Relaxed point defects in VCa3O4 (I4/mmm)

Each is one defect in a periodic cell, named by the atoms that it adds and removes. Nearby atoms may have rearranged, and its site needn't be the most stable one. Unless it was free, the lattice is the bulk crystal's, which may come from another functional.

One V vacancy (Ca48O64V15, net moment 1 μB), relaxed in r2SCAN+U:
127
Lattice="2.3419 -7.0256 9.3408 0 0 -18.6815 7.0256 16.3931 -9.3408" pbc="T T T"
Ca 7.023 14.103 -23.352
O 4.686 9.369 -23.195
O 2.322 4.681 -20.998
V 4.689 9.366 -20.989
O 6.999 9.372 -21.021
Ca 7.03 11.704 -20.996
O 7.044 14.027 -21.004
O 2.329 2.341 -18.655
Ca 2.347 4.683 -18.653
O 4.685 4.684 -18.667
Ca 4.686 7.034 -18.663
O 7.04 7.027 -18.655
O 4.672 9.368 -18.706
O 7.039 11.705 -18.66
Ca 7.028 14.046 -18.651
Ca 7.047 9.365 -18.639
Ca 2.343 2.309 -16.316
O 4.694 2.383 -16.325
O 2.316 4.685 -16.321
V 4.684 4.684 -16.34
O 4.675 6.985 -16.325
Ca 7.026 7.06 -16.316
V 4.635 9.362 -16.335
O 6.715 9.367 -16.33
Ca 7.03 11.67 -16.317
O 7.032 14.05 -16.324
O 4.685 4.684 -14.14
O 4.658 9.369 -14.117
Ca 2.316 0.004 -14.024
Ca 4.683 2.333 -13.996
Ca 2.352 4.682 -14
Ca 7.017 4.686 -14
Ca 4.686 7.035 -13.996
Ca 7.053 9.364 -14.024
Ca 7.022 14.046 -14.007
O 2.335 -2.34 -13.859
O 0.001 0 -13.912
O 2.334 2.345 -13.855
O 7.035 7.023 -13.855
O 7.034 11.708 -13.859
O 2.335 -4.627 -11.671
V 2.338 -2.336 -11.689
O 2.357 -0.016 -11.653
Ca 4.686 0.001 -11.676
V 2.339 2.343 -11.653
O 4.666 2.345 -11.666
O 2.334 4.673 -11.671
Ca 4.685 4.684 -11.673
O 7.035 4.696 -11.671
O 4.703 7.024 -11.666
V 7.029 7.026 -11.653
Ca 4.683 9.368 -11.676
O 7.012 9.385 -11.653
V 7.031 11.705 -11.689
O 7.034 13.995 -11.671
Ca 0.001 0 -11.647
Ca 2.344 -4.723 -9.306
O 0.001 0 -9.297
Ca 2.345 0.014 -9.328
O 4.683 0 -9.32
O 2.334 2.346 -9.319
Ca 4.681 2.343 -9.33
Ca 2.341 4.696 -9.326
O 4.685 4.684 -9.326
Ca 7.028 4.673 -9.326
Ca 4.689 7.025 -9.33
O 7.035 7.022 -9.319
O 4.686 9.368 -9.32
Ca 7.024 9.355 -9.328
Ca 7.025 14.092 -9.306
O 2.343 -2.319 -9.128
O 7.026 11.688 -9.128
O 2.342 -4.249 -6.985
V 2.348 -2.329 -6.99
O 2.344 -0.155 -6.986
Ca 0.001 0 -6.974
Ca 4.69 -0.003 -6.977
O 4.615 2.34 -6.985
V 2.35 2.39 -7.003
O 2.348 4.636 -6.986
Ca 4.685 4.684 -6.98
O 7.021 4.733 -6.986
O 4.754 7.029 -6.985
V 7.019 6.978 -7.003
Ca 4.679 9.371 -6.977
O 7.025 9.523 -6.986
V 7.021 11.697 -6.99
O 7.027 13.618 -6.985
O 2.343 -2.31 -4.925
O 7.026 11.678 -4.925
O 2.333 2.343 -4.808
O 7.036 7.026 -4.808
Ca 2.346 -4.735 -4.67
Ca 2.346 0.018 -4.651
Ca 2.344 4.695 -4.653
Ca 7.025 4.674 -4.653
Ca 7.023 9.35 -4.651
O 0.001 0.001 -4.557
Ca 4.677 2.344 -4.648
Ca 4.692 7.024 -4.648
O 4.683 -0.001 -4.513
O 4.685 4.684 -4.501
O 2.325 -4.659 -2.322
Ca 2.339 -2.336 -2.314
V 0.001 0.001 -2.35
O 2.37 -0.003 -2.339
V 4.68 0.003 -2.308
Ca 2.336 2.341 -2.32
O 4.675 2.353 -2.319
V 4.685 4.684 -2.301
O 7.047 4.687 -2.317
O 4.694 7.015 -2.319
Ca 7.033 7.027 -2.32
O 0.001 0 -0.266
Ca 2.341 -4.678 0.031
O 2.33 -2.336 0.022
Ca 2.322 0.003 0.043
O 4.697 0.001 -0.025
Ca 4.683 2.335 0.019
Ca 7.022 4.685 0.029
V 4.734 0.006 2.347
O 2.337 -4.681 2.358
Ca 2.339 -2.302 2.364
O 2.654 0.001 2.351
O 7.053 4.683 2.36
O 4.711 -0.001 4.564
Ca 2.347 -4.678 4.675
